Relaxed structures: Fm-3m CeO2(110) on I-42d CuGaS2(110)

2 cells of CeO2(110) on 1 of CuGaS2(110), with [1-12] along [1-11]; the film is strained by −2.1% and −3.5% in the plane and +2.8% along its normal. The learned potential PET-MAD placed the film on the substrate, for up to three pairs of terminations. DFT then relaxed up to 6 Å on each side of the interface, with the rest of the substrate held and the rest of the film rigid, and the same atoms of each slab alone.

The interface (20 Ce, 12 Cu, 12 Ga, 40 O and 24 S atoms), relaxed in r2SCAN+rVV10:
108
Lattice="6.4373 0 0 -2.0646 6.0972 0 0 0 53.76" pbc="T T F"
S 3.248 2.337 6.545
S -1.048 5.406 6.869
Ga 2.928 0.373 7.389
Cu 5.068 3.237 7.398
Cu 2.353 2.87 8.566
S 2.195 5.25 8.744
Ga 4.312 6.092 8.742
S 0.088 2.283 8.777
S 3.263 2.287 10.611
Ga -1.013 3.061 10.62
S -1.018 5.346 10.628
Cu 1.143 6.093 10.606
Cu 0 0 12.497
S 0.029 2.285 12.498
Ga 2.186 3.049 12.497
S 2.218 5.337 12.495
Ga 3.219 0 14.372
S 3.25 2.288 14.374
Cu -1.032 3.049 14.372
S -1.003 5.334 14.371
Ga 0 0 16.248
S 0.031 2.288 16.247
Cu 2.186 3.049 16.248
S 2.216 5.334 16.25
Cu 3.219 0 18.124
S 3.248 2.285 18.122
Ga -1.032 3.049 18.124
S -1.001 5.337 18.126
Cu 0 0 20
S 0.029 2.285 20.002
Ga 2.186 3.049 20
S 2.218 5.337 19.998
Ga 3.219 0 21.876
S 3.25 2.288 21.877
Cu -1.032 3.049 21.876
S -1.003 5.334 21.874
S 0.045 2.28 23.707
S 2.227 5.321 23.727
Ga 0.006 0 23.767
Cu 2.222 3.022 23.817
Cu 3.233 0.122 25.538
Ga 5.308 3.011 25.526
S -0.935 5.304 25.613
S 3.172 2.372 25.764
S 0.029 2.171 27.321
S 2.313 5.471 27.332
Cu -1.905 5.954 27.571
Ga 1.861 3.38 27.893
O 2.908 2.564 29.185
O -1.333 5.61 29.424
Ce 2.915 0.252 29.601
Ce 5.093 3.324 29.632
O 0.81 4.048 29.578
O 4.938 1.14 29.845
Ce 6.093 0.292 31.509
O 1.851 1.058 31.456
O 4.003 4.061 31.463
O -0.283 2.624 31.579
Ce 1.84 3.334 31.554
O 1.841 5.575 31.56
Ce 2.886 0.279 33.516
O 5.048 1.036 33.492
O 2.905 2.573 33.496
Ce 5.073 3.33 33.523
O 0.802 4.086 33.529
O -1.343 5.623 33.474
Ce 6.101 0.283 35.479
O 1.827 1.039 35.48
O -0.314 2.576 35.48
Ce 1.85 3.332 35.479
O 4.014 4.088 35.48
O 1.872 5.625 35.48
Ce 2.882 0.283 37.45
Ce 5.068 3.332 37.45
O 5.046 1.039 37.45
O 2.905 2.576 37.45
O 0.795 4.088 37.45
O -1.346 5.625 37.45
Ce 6.101 0.283 39.42
O 1.827 1.039 39.421
O -0.314 2.576 39.421
Ce 1.85 3.332 39.42
O 4.014 4.088 39.421
O 1.872 5.625 39.421
Ce 2.882 0.283 41.391
O 5.046 1.039 41.391
O 2.905 2.576 41.391
Ce 5.068 3.332 41.391
O 0.795 4.088 41.391
O -1.346 5.625 41.391
Ce 6.101 0.284 43.316
Ce 1.85 3.333 43.316
O 1.827 1.039 43.351
O -0.313 2.575 43.352
O 4.013 4.088 43.351
O 1.873 5.624 43.352
O 5.05 1.038 45.319
O 2.896 2.582 45.315
O 0.799 4.086 45.319
O -1.355 5.63 45.315
Ce 2.88 0.284 45.4
Ce 5.067 3.333 45.4
Ce 6.101 0.283 47.14
Ce 1.85 3.332 47.14
O 1.791 1.06 47.246
O 3.978 4.109 47.246
O -0.273 2.544 47.253
O 1.913 5.593 47.253

The strained slab of Fm-3m CeO2(110) alone (20 Ce and 40 O atoms), relaxed in r2SCAN+rVV10:
60
Lattice="6.4373 0 0 -2.0646 6.0972 0 0 0 30.72" pbc="T T F"
O 5.001 1.073 6.516
O 2.937 2.554 6.516
O 0.75 4.122 6.516
O -1.314 5.602 6.517
Ce 2.876 0.29 6.633
Ce 5.062 3.338 6.633
Ce 6.094 0.29 8.392
Ce 1.843 3.338 8.392
O 1.827 1.042 8.46
O -0.327 2.586 8.46
O 4.013 4.09 8.461
O 1.859 5.635 8.461
O 5.039 1.046 10.43
O 2.897 2.582 10.43
O 0.788 4.095 10.43
O -1.354 5.631 10.43
Ce 2.875 0.29 10.453
Ce 5.061 3.339 10.453
Ce 6.093 0.29 12.403
O 1.82 1.046 12.403
O -0.321 2.583 12.403
Ce 1.842 3.339 12.403
O 4.006 4.095 12.403
O 1.865 5.632 12.403
Ce 2.875 0.29 14.373
O 5.039 1.046 14.374
O 2.897 2.583 14.374
Ce 5.061 3.339 14.373
O 0.788 4.095 14.374
O -1.354 5.632 14.374
Ce 6.093 0.29 16.344
O 1.82 1.046 16.344
O -0.321 2.583 16.344
Ce 1.842 3.339 16.344
O 4.006 4.095 16.344
O 1.865 5.632 16.344
Ce 2.875 0.29 18.314
O 5.039 1.046 18.315
O 2.897 2.583 18.315
Ce 5.061 3.339 18.314
O 0.788 4.095 18.315
O -1.354 5.632 18.315
Ce 6.093 0.291 20.24
Ce 1.842 3.34 20.24
O 1.82 1.046 20.275
O -0.321 2.583 20.275
O 4.006 4.095 20.275
O 1.866 5.631 20.275
O 5.042 1.045 22.242
O 2.889 2.589 22.238
O 0.791 4.094 22.242
O -1.362 5.637 22.238
Ce 2.873 0.291 22.324
Ce 5.059 3.34 22.324
Ce 6.093 0.29 24.064
Ce 1.842 3.339 24.064
O 1.784 1.067 24.17
O -0.281 2.551 24.176
O 3.97 4.116 24.17
O 1.906 5.6 24.176
